Relaxed structures: P63/mmc Mo2GaC(0001) on F-43m SiGe(110)

8 cells of Mo2GaC(0001) on 3 of SiGe(110), with [1-100] along [001]; the film is strained by +4.8% and −3.7% in the plane and −0.4% along its normal. The learned potential PET-MAD placed the film on the substrate, for up to three pairs of terminations. DFT then relaxed up to 6 Å on each side of the interface, with the rest of the substrate held and the rest of the film rigid, and the same atoms of each slab alone.

The interface (16 C, 16 Ga, 36 Ge, 6 H, 32 Mo and 36 Si atoms), relaxed in r2SCAN+rVV10:
142
Lattice="0 5.5305 0 -11.7319 0 0 0 0 50.4" pbc="T T F"
H -11.718 0.519 7.322
H -7.808 0.519 7.322
H -3.897 0.519 7.322
H -9.77 3.64 7.292
H -5.859 3.64 7.292
H -1.949 3.64 7.292
Si -11.725 1.399 8.53
Si -7.814 1.399 8.53
Si -3.903 1.399 8.53
Ge -9.769 2.748 8.545
Ge -5.858 2.748 8.545
Ge -1.948 2.748 8.545
Ge -11.725 0.002 10.465
Ge -7.814 0.002 10.465
Ge -3.903 0.002 10.465
Si -9.771 4.153 10.464
Si -5.86 4.153 10.464
Si -1.95 4.153 10.464
Si -11.729 1.384 12.417
Si -7.819 1.384 12.417
Si -3.908 1.384 12.417
Ge -9.773 2.767 12.419
Ge -5.862 2.767 12.419
Ge -1.952 2.767 12.419
Ge -7.821 0 14.373
Ge -3.911 0 14.373
Ge 0 0 14.373
Si -9.777 4.148 14.373
Si -5.866 4.148 14.373
Si -1.955 4.148 14.373
Si -7.821 1.383 16.328
Si -3.911 1.383 16.328
Si 0 1.383 16.328
Ge -9.777 2.765 16.328
Ge -5.866 2.765 16.328
Ge -1.955 2.765 16.328
Ge -7.821 0 18.284
Ge -3.911 0 18.284
Ge 0 0 18.284
Si -9.777 4.148 18.284
Si -5.866 4.148 18.284
Si -1.955 4.148 18.284
Si -7.821 1.383 20.239
Si -3.911 1.383 20.239
Si 0 1.383 20.239
Ge -9.777 2.765 20.239
Ge -5.866 2.765 20.239
Ge -1.955 2.765 20.239
Ge -7.821 0 22.194
Ge -3.911 0 22.194
Ge 0 0 22.194
Si -9.777 4.148 22.194
Si -5.866 4.148 22.194
Si -1.955 4.148 22.194
Si -7.821 1.383 24.15
Si -3.911 1.383 24.15
Si 0 1.383 24.15
Ge -9.777 2.765 24.15
Ge -5.866 2.765 24.15
Ge -1.955 2.765 24.15
Si -1.954 4.225 26.046
Ge -7.821 5.449 26.037
Ge -11.724 0.02 26.117
Ge -3.916 0.019 26.116
Si -9.777 4.122 26.123
Si -5.863 4.123 26.124
Si -7.82 1.181 28.012
Si -3.854 1.491 28.011
Si -0.055 1.491 28.011
Ge -9.706 2.674 28.036
Ge -5.935 2.674 28.036
Ge -1.954 2.981 28.039
Ge -7.821 0.168 30.229
Ge -3.611 0.83 30.261
Ge -0.299 0.832 30.261
Si -9.417 3.155 30.347
Si -6.226 3.155 30.347
Si -1.955 3.867 30.309
Mo -1.955 2.023 32.084
Mo -7.821 2.067 32.076
Mo -10.74 2.074 32.202
Mo -4.902 2.074 32.202
Mo -9.276 4.779 32.232
Mo -6.366 4.779 32.232
Mo -3.37 4.814 32.246
Mo -0.54 4.813 32.246
C -9.295 1.129 33.327
C -6.348 1.129 33.327
C -3.395 1.123 33.376
C -0.515 1.123 33.376
C -1.955 3.816 33.424
C -10.769 3.856 33.373
C -7.821 3.901 33.371
C -4.874 3.856 33.373
Mo -10.756 0.172 34.518
Mo -7.821 0.214 34.542
Mo -4.886 0.173 34.519
Mo -9.277 2.909 34.536
Mo -6.365 2.908 34.536
Mo -3.428 2.889 34.545
Mo -0.482 2.889 34.545
Mo -1.955 0.153 34.552
Ga -10.754 1.962 36.616
Ga -7.821 1.962 36.616
Ga -4.888 1.962 36.616
Ga -1.955 1.962 36.616
Ga -9.287 4.727 36.616
Ga -6.354 4.727 36.616
Ga -3.421 4.727 36.616
Ga -0.489 4.727 36.616
Mo -10.754 0.15 38.703
Mo -7.821 0.15 38.703
Mo -4.888 0.15 38.703
Mo -1.954 0.15 38.703
Mo -9.287 2.915 38.703
Mo -6.354 2.915 38.703
Mo -3.421 2.915 38.703
Mo -0.488 2.915 38.703
C -9.29 1.108 39.879
C -6.357 1.108 39.879
C -3.424 1.108 39.879
C -0.491 1.108 39.879
C -10.756 3.873 39.879
C -7.823 3.873 39.879
C -4.89 3.873 39.879
C -1.957 3.873 39.879
Mo -10.754 2.064 41.038
Mo -7.821 2.064 41.038
Mo -4.888 2.064 41.038
Mo -1.955 2.064 41.038
Mo -9.288 4.83 41.038
Mo -6.355 4.83 41.038
Mo -3.422 4.83 41.038
Mo -0.489 4.83 41.038
Ga -10.752 0.228 43.119
Ga -7.819 0.228 43.119
Ga -4.886 0.228 43.119
Ga -1.954 0.228 43.119
Ga -9.286 2.994 43.119
Ga -6.353 2.994 43.119
Ga -3.42 2.994 43.119
Ga -0.487 2.994 43.119

The strained slab of P63/mmc Mo2GaC(0001) alone (16 C, 16 Ga and 32 Mo atoms), relaxed in r2SCAN+rVV10:
64
Lattice="0 5.5305 0 -11.7319 0 0 0 0 24" pbc="T T F"
Mo -10.754 2.016 6.598
Mo -7.821 2.016 6.598
Mo -4.888 2.016 6.598
Mo -1.955 2.016 6.599
Mo -9.287 4.782 6.601
Mo -6.354 4.782 6.601
Mo -3.421 4.782 6.601
Mo -0.488 4.781 6.601
C -9.287 1.078 7.686
C -6.354 1.078 7.686
C -3.421 1.078 7.686
C -0.488 1.078 7.686
C -10.753 3.84 7.684
C -7.82 3.84 7.684
C -4.888 3.84 7.684
C -1.954 3.84 7.685
Mo -10.754 0.17 8.881
Mo -7.821 0.17 8.881
Mo -4.888 0.17 8.88
Mo -1.955 0.17 8.88
Mo -9.287 2.934 8.873
Mo -6.354 2.934 8.873
Mo -3.421 2.934 8.873
Mo -0.488 2.934 8.873
Ga -10.754 1.949 10.951
Ga -7.821 1.949 10.951
Ga -4.888 1.949 10.951
Ga -1.955 1.949 10.951
Ga -9.287 4.714 10.951
Ga -6.354 4.714 10.951
Ga -3.421 4.714 10.951
Ga -0.488 4.714 10.951
Mo -10.753 0.138 13.038
Mo -7.82 0.138 13.038
Mo -4.887 0.138 13.038
Mo -1.954 0.138 13.038
Mo -9.287 2.903 13.038
Mo -6.354 2.903 13.038
Mo -3.421 2.903 13.038
Mo -0.488 2.903 13.038
C -9.29 1.095 14.214
C -6.357 1.095 14.214
C -3.424 1.095 14.214
C -0.491 1.095 14.214
C -10.756 3.86 14.214
C -7.823 3.86 14.214
C -4.89 3.86 14.214
C -1.957 3.86 14.214
Mo -10.754 2.052 15.374
Mo -7.821 2.052 15.374
Mo -4.888 2.052 15.374
Mo -1.955 2.052 15.374
Mo -9.287 4.817 15.374
Mo -6.354 4.817 15.374
Mo -3.421 4.817 15.374
Mo -0.488 4.817 15.374
Ga -10.752 0.216 17.455
Ga -7.819 0.216 17.455
Ga -4.886 0.216 17.455
Ga -1.953 0.216 17.455
Ga -9.286 2.981 17.455
Ga -6.353 2.981 17.455
Ga -3.42 2.981 17.455
Ga -0.487 2.981 17.455
